Relaxed point defects in GaAlTe3 (Cc)

Each is one defect in a periodic cell, named by the atoms that it adds and removes. Nearby atoms may have rearranged, and its site needn't be the most stable one. Unless it was free, the lattice is the bulk crystal's, which may come from another functional.

Te in place of one Ga atom (Al10Ga9Te31, charge +1), relaxed in r2SCAN+rVV10:
50
Lattice="-9.6273 0 6.8053 -8.5228 6.3534 -6.8907 -8.5228 -6.3534 -6.8907" pbc="T T T"
Te -16.761 0.984 -10.949
Ga -18.333 -1.128 -10.345
Te -14.717 0.999 -7.894
Te -22.048 1.116 -7.862
Te -14.619 -3.101 -7.679
Te -18.068 -0.968 -7.683
Te -10.796 -0.953 -7.69
Te -10.978 3.239 -7.66
Al -12.094 -3.095 -6.872
Ga -19.64 1.078 -6.942
Ga -12.338 1.076 -6.936
Al -15.71 3.17 -6.947
Te -15.717 -1.047 -4.587
Te -23.102 -1.074 -4.506
Te -8.561 -1.023 -4.357
Te -12.176 5.366 -4.391
Te -19.22 0.982 -4.302
Te -11.925 1.006 -4.298
Te -15.74 3.041 -4.318
Te -19.388 -3.257 -4.238
Te -12.146 -3.298 -4.234
Te -8.533 2.984 -4.194
Al -16.839 -3.06 -3.453
Ga -20.743 -1.068 -3.537
Ga -13.418 -1.043 -3.478
Al -20.508 3.158 -3.516
Al -13.203 3.186 -3.498
Al -9.613 -3.165 -3.42
Ga -6.191 -1.054 -3.398
Al -5.981 3.144 -3.447
Te -16.826 0.918 -1.141
Te -2.561 1.066 -0.969
Te -9.705 1.025 -0.946
Te -16.615 4.842 -0.863
Te -9.757 -3.072 -0.777
Te -16.969 -2.442 -0.825
Te -12.987 -0.952 -0.837
Te -5.861 -0.991 -0.751
Te -13.264 3.299 -0.828
Te -18.081 -5.208 -0.205
Ga -14.501 1.08 -0.057
Al -18.099 2.9 -0.059
Al -14.446 -3.014 -0.049
Al -10.743 3.157 -0.006
Ga -7.376 1.06 0.09
Te -10.925 -1.036 2.5
Te -14.54 -3.254 2.603
Te -14.29 0.983 2.61
Te -7.09 0.999 2.767
Ga -8.546 -1.17 3.432

Te in place of one Al atom (Al9Ga10Te31, charge +3), loosely relaxed in r2SCAN+rVV10:
50
Lattice="-9.6273 0 6.8053 -8.5228 6.3534 -6.8907 -8.5228 -6.3534 -6.8907" pbc="T T T"
Te -16.564 0.85 -11.144
Ga -18.272 -1.068 -10.275
Te -21.887 1.078 -7.94
Te -14.774 1.073 -7.849
Te -14.653 -3.053 -7.716
Te -10.901 -0.955 -7.701
Te -11.038 3.332 -7.675
Te -18.022 -0.898 -7.627
Ga -8.634 -5.351 -6.912
Al -12.125 -3.145 -6.895
Ga -12.392 1.123 -6.907
Ga -19.61 1.084 -6.805
Al -15.745 3.211 -6.821
Al -8.547 3.183 -6.768
Te -8.238 -0.7 -5.062
Te -23.163 -1.082 -4.596
Te -15.688 -1.178 -4.548
Te -12.083 5.378 -4.416
Te -19.42 -3.321 -4.271
Te -11.842 1.018 -4.281
Te -12.338 -3.235 -4.214
Te -19.202 0.862 -4.185
Te -15.631 2.966 -4.18
Te -8.551 3.034 -4.133
Ga -6.089 -0.924 -3.585
Al -16.857 -3.258 -3.534
Te -9.568 -3.256 -3.456
Ga -20.811 -1.128 -3.524
Al -20.522 3.017 -3.495
Al -5.962 3.126 -3.45
Al -13.076 3.219 -3.463
Ga -13.431 -0.893 -3.402
Te -9.805 1.085 -1.013
Te -16.998 -3.166 -0.917
Te -6.006 -0.985 -0.903
Te -16.806 5.258 -0.885
Te -13.184 -0.961 -0.789
Te -2.546 1.003 -0.788
Te -13.335 3.38 -0.831
Te -17.005 0.867 -0.556
Te -9.908 -2.817 -0.312
Al -14.47 -3.183 -0.072
Ga -7.429 1.093 -0.079
Al -10.796 3.236 -0.02
Ga -14.451 1.175 0.102
Te -10.71 -1.362 2.139
Te -14.534 -3.244 2.585
Te -7.022 0.934 2.562
Te -14.045 1.05 2.704
Ga -8.384 -1.184 3.361

Te in place of one Al atom (Al9Ga10Te31, charge +1), loosely relaxed in r2SCAN+rVV10:
50
Lattice="-9.6273 0 6.8053 -8.5228 6.3534 -6.8907 -8.5228 -6.3534 -6.8907" pbc="T T T"
Te -16.374 0.709 -11.163
Ga -18.196 -1.088 -10.336
Te -21.887 1.069 -7.877
Te -14.706 1.093 -7.868
Te -14.665 -3.028 -7.715
Te -18.011 -0.919 -7.665
Te -10.998 3.333 -7.675
Te -10.836 -0.985 -7.639
Ga -19.552 1.115 -6.852
Ga -12.325 1.116 -6.922
Ga -8.6 -5.325 -6.827
Al -12.165 -3.136 -6.828
Al -15.706 3.221 -6.843
Te -8.372 -0.95 -4.615
Te -23.033 -1.14 -4.532
Te -16.003 -0.975 -4.447
Te -12.044 5.374 -4.415
Te -19.424 -3.386 -4.251
Te -11.94 0.99 -4.28
Te -12.575 -3.208 -4.234
Te -19.207 0.91 -4.202
Te -8.513 2.986 -4.212
Te -15.655 3.05 -4.2
Te -9.53 -3.332 -3.557
Al -16.881 -3.192 -3.508
Ga -20.705 -1.17 -3.477
Ga -13.633 -0.933 -3.527
Al -20.504 3.077 -3.501
Al -5.953 3.105 -3.453
Al -13.093 3.233 -3.469
Ga -6.082 -1.026 -3.434
Te -9.764 1.097 -1.017
Te -16.987 -3.116 -0.866
Te -13.195 -0.941 -0.892
Te -16.783 5.312 -0.906
Te -5.904 -0.959 -0.779
Te -17.031 0.937 -0.803
Te -2.498 1.068 -0.788
Te -13.321 3.335 -0.831
Te -9.812 -2.849 -0.491
Al -14.441 -3.139 -0.081
Al -18.085 3.166 -0.056
Ga -14.587 1.13 -0.001
Ga -7.404 1.12 -0.04
Al -10.787 3.229 -0.01
Te -10.776 -1.294 2.165
Te -14.51 -3.27 2.582
Te -14.148 0.993 2.638
Te -7.032 0.994 2.607
Ga -8.465 -1.113 3.352

Te in place of one Al atom (Al9Ga10Te31, charge +4, atomic moments summing to 0.6 μB), loosely relaxed in r2SCAN+rVV10:
50
Lattice="-9.6273 0 6.8053 -8.5228 6.3534 -6.8907 -8.5228 -6.3534 -6.8907" pbc="T T T"
Te -16.545 0.819 -11.124
Ga -18.255 -1.092 -10.249
Te -21.881 1.049 -7.944
Te -14.777 1.075 -7.862
Te -14.641 -3.023 -7.698
Te -10.907 -0.964 -7.71
Te -11.043 3.316 -7.674
Te -18.006 -0.912 -7.612
Ga -8.622 -5.372 -6.88
Al -12.112 -3.16 -6.89
Ga -12.397 1.107 -6.914
Ga -19.605 1.08 -6.805
Al -15.745 3.215 -6.826
Al -8.55 3.165 -6.778
Te -8.247 -0.64 -5.105
Te -23.176 -1.088 -4.633
Te -15.736 -1.12 -4.516
Te -12.078 5.411 -4.375
Te -11.854 0.998 -4.294
Te -19.438 -3.325 -4.238
Te -12.321 -3.266 -4.212
Te -19.215 0.871 -4.184
Te -15.634 2.984 -4.186
Te -8.556 2.978 -4.128
Ga -6.088 -0.92 -3.599
Te -9.569 -3.261 -3.464
Al -16.878 -3.208 -3.504
Ga -20.827 -1.117 -3.529
Al -20.532 3.038 -3.503
Al -13.082 3.209 -3.469
Ga -13.449 -0.921 -3.42
Al -5.964 3.128 -3.437
Te -9.786 1.113 -1.047
Te -16.991 -3.165 -0.864
Te -6.009 -0.973 -0.923
Te -16.806 5.248 -0.89
Te -13.156 -0.97 -0.807
Te -2.534 0.973 -0.769
Te -13.339 3.381 -0.83
Te -16.983 0.862 -0.601
Te -9.905 -2.82 -0.318
Al -14.446 -3.19 -0.082
Ga -7.415 1.12 -0.076
Al -10.807 3.234 0.011
Ga -14.431 1.158 0.094
Te -10.708 -1.351 2.121
Te -14.548 -3.25 2.572
Te -7.043 0.974 2.572
Te -14.047 1.052 2.698
Ga -8.388 -1.164 3.356

Te in place of one Al atom (Al9Ga10Te31, charge +2, atomic moments summing to 0.6 μB), loosely relaxed in r2SCAN+rVV10:
50
Lattice="-9.6273 0 6.8053 -8.5228 6.3534 -6.8907 -8.5228 -6.3534 -6.8907" pbc="T T T"
Te -16.413 0.786 -11.14
Ga -18.221 -1.052 -10.316
Te -21.884 1.062 -7.899
Te -14.742 1.078 -7.852
Te -14.658 -3.029 -7.696
Te -10.883 -0.973 -7.684
Te -18.02 -0.904 -7.655
Te -11.014 3.33 -7.673
Ga -8.6 -5.35 -6.856
Al -12.142 -3.146 -6.851
Ga -12.357 1.123 -6.916
Ga -19.573 1.106 -6.829
Al -15.722 3.223 -6.848
Al -8.513 3.158 -6.783
Te -8.304 -0.85 -4.924
Te -23.099 -1.125 -4.578
Te -15.906 -1.024 -4.479
Te -12.057 5.387 -4.421
Te -19.432 -3.352 -4.276
Te -11.9 1.002 -4.281
Te -12.468 -3.203 -4.221
Te -19.199 0.899 -4.189
Te -15.64 3.03 -4.202
Te -8.54 3.015 -4.145
Al -16.873 -3.217 -3.547
Ga -20.753 -1.143 -3.516
Ga -6.105 -0.969 -3.538
Ga -13.564 -0.909 -3.492
Al -20.507 3.063 -3.503
Al -13.079 3.233 -3.48
Te -9.521 -3.326 -3.449
Al -5.96 3.115 -3.433
Te -9.784 1.094 -1.012
Te -16.983 -3.168 -0.918
Te -13.193 -0.956 -0.861
Te -5.958 -0.967 -0.867
Te -16.793 5.256 -0.895
Te -2.508 1.031 -0.772
Te -13.343 3.349 -0.841
Te -17.043 0.825 -0.535
Te -9.853 -2.833 -0.428
Al -14.452 -3.165 -0.086
Ga -7.413 1.11 -0.061
Al -10.801 3.239 -0.029
Ga -14.496 1.138 0.08
Te -10.747 -1.315 2.147
Te -14.517 -3.247 2.576
Te -7.021 0.975 2.581
Te -14.083 1.022 2.696
Ga -8.434 -1.136 3.352

Ga in place of one Te atom (Al10Ga11Te29, charge +1), relaxed in r2SCAN+rVV10:
50
Lattice="-9.6273 0 6.8053 -8.5228 6.3534 -6.8907 -8.5228 -6.3534 -6.8907" pbc="T T T"
Te -16.85 0.995 -11.102
Ga -18.379 -1.062 -10.299
Te -21.872 1.027 -7.919
Te -14.68 1.066 -7.861
Te -14.631 -3.011 -7.657
Te -18.046 -0.972 -7.671
Te -10.858 -0.988 -7.732
Te -10.963 3.254 -7.635
Ga -19.487 1.179 -7.022
Al -15.702 3.254 -7.014
Al -12.094 -3.194 -6.93
Ga -12.324 1.073 -6.893
Ga -8.671 -5.455 -6.82
Al -8.494 3.06 -6.734
Ga -8.06 -1.267 -5.05
Te -23.112 -0.978 -4.519
Te -12.194 5.282 -4.434
Te -12.2 -3.314 -4.288
Te -15.843 -0.947 -4.302
Te -11.897 0.927 -4.253
Te -19.147 1.019 -4.34
Te -15.766 3.114 -4.337
Te -19.427 -3.217 -4.234
Te -8.515 3.05 -4.1
Al -9.617 -3.032 -3.8
Ga -20.737 -0.993 -3.59
Ga -6.068 -0.918 -3.609
Al -13.218 3.123 -3.513
Al -20.415 3.167 -3.491
Al -16.903 -3.081 -3.404
Ga -13.446 -1.094 -3.449
Al -5.928 3.223 -3.422
Te -9.673 -2.966 -1.051
Te -2.482 1.014 -0.955
Te -5.932 -0.899 -0.894
Te -9.797 1.069 -0.912
Te -13.434 3.243 -0.86
Te -13.102 -1.033 -0.79
Te -16.775 5.198 -0.83
Te -16.946 -3.175 -0.634
Te -17.146 0.638 -0.435
Al -14.335 -3.23 0.043
Ga -7.415 1.142 0.024
Al -10.864 3.218 -0.012
Ga -14.569 1.013 0.078
Te -10.885 -1.063 2.394
Te -14.438 -3.274 2.681
Te -14.078 1.119 2.675
Te -7.074 1.067 2.711
Ga -8.544 -1.06 3.396

Ga in place of one Te atom (Al10Ga11Te29, charge +3), loosely relaxed in r2SCAN+rVV10:
50
Lattice="-9.6273 0 6.8053 -8.5228 6.3534 -6.8907 -8.5228 -6.3534 -6.8907" pbc="T T T"
Te -16.789 0.911 -11.105
Ga -18.376 -1.188 -10.304
Te -21.917 1.045 -7.883
Te -14.587 1.013 -7.855
Te -18.015 -0.996 -7.659
Te -14.58 -3.028 -7.634
Te -10.998 3.325 -7.616
Te -10.693 -0.978 -7.52
Ga -8.704 -5.343 -6.868
Al -12.032 -3.214 -6.891
Ga -19.575 1.028 -6.869
Al -15.656 3.138 -6.915
Ga -12.259 1.12 -6.828
Al -8.468 3.245 -6.819
Ga -8.092 -0.806 -5.796
Te -22.97 -0.994 -4.351
Te -15.82 -1.019 -4.432
Te -12.187 5.315 -4.425
Te -15.762 3.068 -4.253
Te -19.416 -3.342 -4.236
Te -12.216 -3.241 -4.24
Te -19.189 1.043 -4.234
Te -11.88 0.973 -4.197
Te -8.482 2.986 -4.178
Ga -6.291 -1.003 -3.622
Al -16.875 -3.148 -3.48
Ga -20.576 -1.085 -3.468
Al -20.53 3.205 -3.467
Al -13.208 3.173 -3.468
Ga -13.491 -0.985 -3.415
Al -5.933 3.224 -3.388
Al -9.938 -3.746 -3.232
Te -6.021 -0.967 -0.986
Te -16.963 1.028 -0.961
Te -2.51 1.01 -0.978
Te -9.721 1.064 -1.004
Te -16.949 -3.088 -0.751
Te -13.07 -0.981 -0.797
Te -13.351 3.345 -0.808
Te -16.729 5.365 -0.809
Te -9.73 -3.048 -0.746
Ga -14.5 1.112 -0.063
Al -14.363 -3.16 -0.011
Ga -7.392 1.137 0.025
Al -10.792 3.174 -0.014
Te -10.919 -1.045 2.457
Te -14.61 -3.27 2.618
Te -14.321 1.008 2.586
Te -7.038 1.006 2.681
Ga -8.553 -1.075 3.416

Ga in place of one Te atom (Al10Ga11Te29, charge -1), loosely relaxed in r2SCAN+rVV10:
50
Lattice="-9.6273 0 6.8053 -8.5228 6.3534 -6.8907 -8.5228 -6.3534 -6.8907" pbc="T T T"
Te -16.908 1.155 -11.001
Ga -18.303 -0.989 -10.311
Te -21.964 0.979 -7.815
Te -14.656 1.108 -7.824
Te -10.935 3.323 -7.759
Te -14.64 -3.04 -7.696
Te -18.075 -0.95 -7.679
Te -10.796 -1.001 -7.662
Al -12.108 -3.141 -6.852
Ga -12.274 1.116 -6.949
Ga -19.544 1.281 -6.938
Ga -8.684 -5.188 -6.762
Al -15.727 3.243 -6.805
Te -23.101 -1.082 -4.465
Te -15.866 -1.056 -4.468
Te -8.506 -1.036 -4.458
Te -12.124 5.291 -4.446
Te -19.399 -3.402 -4.271
Te -19.232 0.834 -4.269
Te -11.915 0.984 -4.278
Te -8.527 3.129 -4.251
Te -12.182 -3.251 -4.214
Te -15.653 3.035 -4.152
Al -20.447 3.053 -3.617
Al -16.859 -3.214 -3.493
Ga -20.735 -1.17 -3.504
Ga -13.489 -1.057 -3.546
Al -5.979 3.127 -3.454
Ga -6.189 -1.081 -3.409
Al -13.131 3.18 -3.421
Al -9.715 -2.933 -3.134
Te -9.68 1.022 -1.05
Te -16.975 1.068 -1.014
Te -13.167 -1.015 -0.891
Te -2.5 1.086 -0.906
Te -16.86 5.429 -0.909
Te -17.001 -3.027 -0.85
Te -5.801 -0.979 -0.77
Te -13.273 3.266 -0.776
Ga -9.573 -3.196 -0.593
Al -14.459 -3.204 -0.084
Al -18.041 3.21 -0.095
Ga -14.611 1.07 -0.038
Ga -7.324 1.064 -0.043
Al -10.724 3.152 -0.032
Te -10.672 -1.446 1.869
Te -14.501 -3.282 2.578
Te -14.26 0.954 2.612
Te -7.012 0.972 2.616
Ga -8.506 -1.126 3.314

Ga in place of one Te atom (Al10Ga11Te29, charge -3), relaxed in r2SCAN+rVV10:
50
Lattice="-9.6273 0 6.8053 -8.5228 6.3534 -6.8907 -8.5228 -6.3534 -6.8907" pbc="T T T"
Ga -16.88 0.78 -11.164
Te -14.45 -0.45 -11.131
Ga -18.291 -1.074 -10.537
Te -21.829 1.114 -7.919
Te -18.033 -1.02 -7.788
Te -14.6 1.18 -7.795
Te -14.521 -3.005 -7.692
Te -10.77 -0.916 -7.673
Te -10.913 3.293 -7.685
Al -11.942 -3.122 -6.874
Ga -19.471 1.043 -6.887
Ga -12.224 1.102 -6.843
Al -15.652 3.296 -6.838
Ga -8.605 -5.291 -6.671
Te -15.68 -1.12 -4.46
Te -8.5 -1.142 -4.408
Te -12.248 5.187 -4.42
Te -19.216 -3.407 -4.338
Te -19.453 0.776 -4.264
Te -8.668 2.865 -4.276
Te -11.919 -3.344 -4.219
Te -11.976 0.985 -4.173
Te -15.858 3.015 -4.229
Ga -21.327 -1.435 -3.575
Al -16.754 -3.26 -3.536
Ga -13.333 -1.196 -3.464
Al -20.463 3.073 -3.536
Al -6.203 3.444 -3.5
Al -9.225 -3.423 -3.382
Ga -6.162 -0.881 -3.441
Al -13.316 3.137 -3.406
Te -16.94 1.03 -1.086
Te -9.575 1.04 -1.089
Te -2.373 1.163 -1.054
Te -16.912 -3.096 -0.907
Te -16.689 5.349 -0.867
Te -13.073 -0.97 -0.794
Te -5.757 -0.929 -0.794
Te -9.663 -3.048 -0.743
Te -13.252 3.286 -0.743
Al -14.416 -3.138 -0.068
Ga -14.61 1.094 -0.052
Al -17.985 3.171 -0.088
Ga -7.257 1.125 -0.02
Al -10.645 3.13 -0.026
Te -10.96 -1.076 2.479
Te -14.505 -3.109 2.589
Te -6.947 0.905 2.62
Te -14.354 1.271 2.595
Ga -8.571 -1.091 3.429

Ga in place of one Te atom (Al10Ga11Te29, charge +2, atomic moments summing to 0.6 μB), relaxed in r2SCAN+rVV10:
50
Lattice="-9.6273 0 6.8053 -8.5228 6.3534 -6.8907 -8.5228 -6.3534 -6.8907" pbc="T T T"
Te -16.797 0.935 -11.067
Ga -18.328 -1.203 -10.286
Te -21.836 1.054 -7.945
Te -14.635 1.045 -7.828
Te -14.583 -3.034 -7.674
Te -17.987 -1.006 -7.642
Te -10.782 -0.963 -7.643
Te -10.965 3.306 -7.635
Al -12.045 -3.192 -6.939
Al -15.65 3.206 -6.905
Ga -8.674 -5.338 -6.84
Ga -19.539 1.022 -6.839
Ga -12.283 1.127 -6.846
Ga -8.261 -0.786 -5.752
Te -23.063 -0.99 -4.445
Te -15.839 -0.999 -4.403
Te -12.132 5.309 -4.425
Te -12.281 -3.224 -4.296
Te -19.428 -3.3 -4.221
Te -19.18 1.003 -4.213
Te -11.874 0.975 -4.21
Te -8.47 2.958 -4.188
Te -15.741 3.101 -4.241
Ga -6.389 -0.976 -3.655
Al -16.882 -3.136 -3.461
Ga -20.685 -1.062 -3.526
Al -20.517 3.188 -3.49
Al -13.186 3.178 -3.462
Ga -13.493 -0.98 -3.408
Al -5.9 3.182 -3.437
Al -10.051 -3.829 -3.182
Te -9.722 1.05 -0.952
Te -5.97 -0.957 -0.936
Te -16.927 1.012 -0.948
Te -2.488 1.007 -0.949
Te -13.085 -0.985 -0.792
Te -13.323 3.35 -0.811
Te -16.731 5.357 -0.81
Te -16.931 -3.104 -0.742
Te -9.742 -3.057 -0.732
Al -14.339 -3.193 0.013
Ga -14.489 1.125 0.009
Ga -7.356 1.111 0.017
Al -18.067 3.203 -0.025
Al -10.783 3.173 0.009
Te -10.886 -1.069 2.412
Te -14.546 -3.264 2.626
Te -14.22 1.01 2.626
Te -7.042 1.024 2.684
Ga -8.539 -1.055 3.415

Ga in place of one Te atom (Al10Ga11Te29, charge -2, atomic moments summing to 0.6 μB), relaxed in r2SCAN+rVV10:
50
Lattice="-9.6273 0 6.8053 -8.5228 6.3534 -6.8907 -8.5228 -6.3534 -6.8907" pbc="T T T"
Te -14.202 -0.673 -11.163
Ga -16.781 0.748 -11.143
Ga -18.237 -1.08 -10.482
Te -21.848 1.086 -7.899
Te -14.636 1.152 -7.861
Te -14.53 -3.058 -7.687
Te -18.024 -1.017 -7.732
Te -10.824 -0.943 -7.738
Te -10.936 3.295 -7.671
Al -11.947 -3.19 -6.886
Ga -19.467 1.074 -6.94
Ga -12.271 1.102 -6.877
Al -15.663 3.269 -6.868
Ga -8.504 -5.322 -6.659
Te -15.711 -1.126 -4.474
Te -8.522 -1.122 -4.354
Te -12.206 5.247 -4.378
Te -19.398 -3.281 -4.276
Te -19.314 0.942 -4.285
Te -8.686 2.844 -4.262
Te -15.825 3.028 -4.252
Te -11.902 -3.341 -4.238
Te -11.997 0.973 -4.218
Ga -21.096 -1.062 -3.62
Al -16.861 -3.207 -3.502
Ga -13.356 -1.209 -3.479
Al -20.495 3.165 -3.524
Al -6.216 3.273 -3.474
Al -9.187 -3.439 -3.391
Ga -6.164 -0.933 -3.431
Al -13.283 3.159 -3.434
Te -16.966 1.004 -1.075
Te -9.661 1.064 -1.006
Te -2.312 1.091 -0.981
Te -16.922 -3.082 -0.87
Te -16.693 5.304 -0.906
Te -9.673 -3.031 -0.775
Te -13.077 -0.97 -0.817
Te -5.784 -0.935 -0.778
Te -13.3 3.285 -0.765
Al -14.405 -3.135 -0.08
Ga -14.625 1.08 -0.063
Al -18.001 3.148 -0.086
Ga -7.308 1.107 -0.005
Al -10.73 3.179 0.002
Te -10.963 -1.025 2.448
Te -14.524 -3.169 2.581
Te -7.033 0.956 2.641
Te -14.319 1.181 2.596
Ga -8.582 -1.101 3.394

Al in place of one Te atom (Al11Ga10Te29, charge +1), relaxed in r2SCAN+rVV10:
50
Lattice="-9.6273 0 6.8053 -8.5228 6.3534 -6.8907 -8.5228 -6.3534 -6.8907" pbc="T T T"
Te -16.852 0.991 -11.086
Ga -18.378 -1.065 -10.293
Te -21.866 1.028 -7.905
Te -14.674 1.061 -7.848
Te -14.634 -3.015 -7.651
Te -18.042 -0.97 -7.663
Te -10.865 -1.005 -7.698
Te -10.971 3.25 -7.62
Ga -19.477 1.186 -7.016
Al -15.698 3.26 -7.02
Al -12.11 -3.213 -6.894
Ga -12.323 1.07 -6.868
Ga -8.686 -5.46 -6.794
Al -8.499 3.079 -6.728
Al -8.088 -1.287 -5.309
Te -23.091 -0.973 -4.482
Te -12.191 5.273 -4.43
Te -12.201 -3.341 -4.256
Te -15.83 -0.942 -4.302
Te -19.138 1.03 -4.326
Te -15.763 3.122 -4.34
Te -19.429 -3.232 -4.219
Te -11.89 0.925 -4.234
Te -8.508 3.042 -4.097
Al -9.596 -2.996 -3.826
Ga -6.176 -0.926 -3.686
Ga -20.709 -0.995 -3.572
Al -13.218 3.119 -3.504
Al -20.428 3.168 -3.477
Al -16.9 -3.075 -3.427
Ga -13.434 -1.113 -3.446
Al -5.919 3.217 -3.416
Te -9.666 -2.968 -1.054
Te -5.954 -0.9 -0.954
Te -2.484 1.014 -0.951
Te -9.804 1.08 -0.901
Te -13.432 3.259 -0.851
Te -13.095 -1.03 -0.784
Te -16.773 5.213 -0.818
Te -16.924 -3.176 -0.626
Te -17.119 0.682 -0.51
Ga -7.413 1.13 0.018
Al -10.865 3.228 0
Al -14.307 -3.229 0.074
Ga -14.546 1.024 0.084
Te -10.891 -1.061 2.412
Te -14.449 -3.271 2.7
Te -14.104 1.099 2.683
Te -7.075 1.065 2.713
Ga -8.547 -1.061 3.406

Al in place of one Te atom (Al11Ga10Te29, charge +3), relaxed in r2SCAN+rVV10:
50
Lattice="-9.6273 0 6.8053 -8.5228 6.3534 -6.8907 -8.5228 -6.3534 -6.8907" pbc="T T T"
Te -17.046 1.115 -10.921
Ga -18.15 -1.228 -10.196
Te -21.517 1.068 -8.024
Te -14.525 1.042 -7.859
Te -14.549 -3.04 -7.707
Te -10.959 3.389 -7.569
Te -17.841 -1.073 -7.531
Te -10.659 -0.959 -7.44
Al -15.663 3.203 -7.047
Al -12.034 -3.211 -6.89
Ga -12.236 1.222 -6.757
Al -8.424 3.237 -6.793
Ga -8.758 -5.423 -6.683
Ga -19.295 0.988 -6.642
Al -8.015 -0.945 -6.243
Te -12.49 -3.097 -4.338
Te -22.979 -0.961 -4.317
Te -15.945 -0.884 -4.342
Te -15.708 3.216 -4.349
Te -11.955 5.438 -4.342
Te -19.426 -3.312 -4.187
Te -8.409 2.917 -4.167
Te -11.89 1.123 -4.14
Ga -6.519 -1.007 -4.013
Te -19.202 1.066 -4.03
Al -16.849 -3.14 -3.558
Ga -13.549 -0.84 -3.452
Al -5.849 3.163 -3.452
Ga -20.593 -1.077 -3.41
Al -20.602 3.26 -3.437
Al -13.21 3.347 -3.444
Al -10.865 -4.461 -2.848
Te -6.121 -0.967 -1.275
Te -2.477 1.036 -0.976
Te -16.854 1.074 -1.021
Te -13.001 -0.932 -0.861
Te -9.761 1.046 -0.924
Te -16.821 -3.222 -0.796
Te -9.752 -3.158 -0.757
Te -13.323 3.449 -0.777
Te -16.731 5.388 -0.794
Al -14.186 -3.156 -0.064
Ga -7.353 1.103 -0.07
Ga -14.401 1.17 -0.03
Al -10.776 3.187 0.037
Te -10.948 -1.057 2.396
Te -14.593 -3.286 2.525
Te -14.27 0.936 2.569
Te -7.041 0.986 2.628
Ga -8.603 -1.022 3.393

Al in place of one Te atom (Al11Ga10Te29, charge +5), loosely relaxed in r2SCAN+rVV10:
50
Lattice="-9.6273 0 6.8053 -8.5228 6.3534 -6.8907 -8.5228 -6.3534 -6.8907" pbc="T T T"
Al -14.883 1.033 -10.907
Te -14.807 1.003 -8.147
Te -21.885 0.872 -7.872
Te -14.495 -3.149 -7.659
Te -10.775 -1.139 -7.7
Te -11.094 3.226 -7.703
Te -17.92 -1.135 -7.512
Ga -12.323 0.955 -7.146
Al -15.726 3.252 -7.068
Ga -19.5 0.963 -6.903
Al -11.985 -3.345 -6.773
Ga -8.014 -5.349 -6.127
Te -23.013 -1.123 -4.671
Te -8.59 -1.084 -4.658
Te -12.126 1.112 -4.495
Te -16.072 -0.987 -4.381
Te -15.799 3.134 -4.402
Te -19.161 1.019 -4.255
Te -8.553 2.955 -4.305
Te -19.547 -3.378 -4.235
Te -12.365 -3.092 -4.144
Te -12.088 5.838 -4.079
Al -13.29 3.355 -3.656
Al -16.963 -3.249 -3.522
Ga -20.635 -1.07 -3.523
Ga -6.298 -0.932 -3.519
Ga -13.686 -0.833 -3.533
Al -20.481 3.187 -3.527
Al -6.025 3.145 -3.417
Al -10.02 -2.506 -3.173
Ga -9.939 4.767 -3.102
Te -17.102 0.966 -1.063
Te -9.772 0.998 -1.103
Te -13.334 3.301 -0.969
Te -16.99 -3.189 -0.856
Te -5.856 -0.969 -0.923
Te -13.137 -0.903 -0.943
Te -16.748 5.267 -0.881
Te -9.806 -3.061 -0.659
Al -14.405 -3.146 -0.378
Ga -14.714 1.124 -0.178
Al -18.118 3.146 -0.196
Ga -7.428 1.053 -0.103
Al -10.863 3.033 -0.006
Te -2.12 0.676 0.08
Te -14.473 -3.127 2.344
Te -11.061 -0.936 2.51
Te -14.336 1.039 2.486
Te -7.108 0.975 2.542
Ga -8.644 -1.032 3.359

Al in place of one Te atom (Al11Ga10Te29, charge -1), relaxed in r2SCAN+rVV10:
50
Lattice="-9.6273 0 6.8053 -8.5228 6.3534 -6.8907 -8.5228 -6.3534 -6.8907" pbc="T T T"
Te -16.912 1.192 -10.981
Ga -18.287 -0.969 -10.311
Te -21.966 0.96 -7.815
Te -14.657 1.125 -7.83
Te -10.922 3.323 -7.774
Te -14.633 -3.029 -7.706
Te -10.793 -0.997 -7.662
Te -18.067 -0.938 -7.679
Ga -12.275 1.122 -6.957
Al -12.104 -3.137 -6.859
Ga -19.539 1.296 -6.947
Al -15.726 3.269 -6.823
Ga -8.684 -5.167 -6.746
Te -23.094 -1.077 -4.468
Te -15.864 -1.05 -4.475
Te -8.488 -1.029 -4.474
Te -12.104 5.296 -4.458
Te -19.384 -3.402 -4.274
Te -19.22 0.819 -4.273
Te -11.907 0.986 -4.287
Te -8.517 3.143 -4.253
Te -12.174 -3.246 -4.223
Te -15.627 3.037 -4.161
Ga -13.485 -1.057 -3.563
Al -20.445 3.027 -3.627
Al -16.845 -3.211 -3.496
Ga -20.73 -1.175 -3.502
Al -5.97 3.13 -3.462
Ga -6.177 -1.071 -3.414
Al -13.109 3.187 -3.426
Al -9.727 -2.877 -3.097
Te -9.655 1.024 -1.057
Te -16.961 1.078 -1.026
Te -16.992 -3.021 -0.853
Te -13.167 -1.021 -0.908
Te -2.49 1.092 -0.91
Te -16.87 5.439 -0.911
Te -5.759 -0.969 -0.783
Te -13.25 3.261 -0.782
Al -9.684 -3.005 -0.463
Al -14.451 -3.216 -0.096
Ga -7.293 1.065 -0.057
Al -18.032 3.212 -0.098
Ga -14.599 1.072 -0.047
Al -10.704 3.156 -0.036
Te -10.666 -1.438 1.865
Te -14.493 -3.277 2.567
Te -14.247 0.96 2.602
Te -6.992 0.979 2.607
Ga -8.467 -1.127 3.309
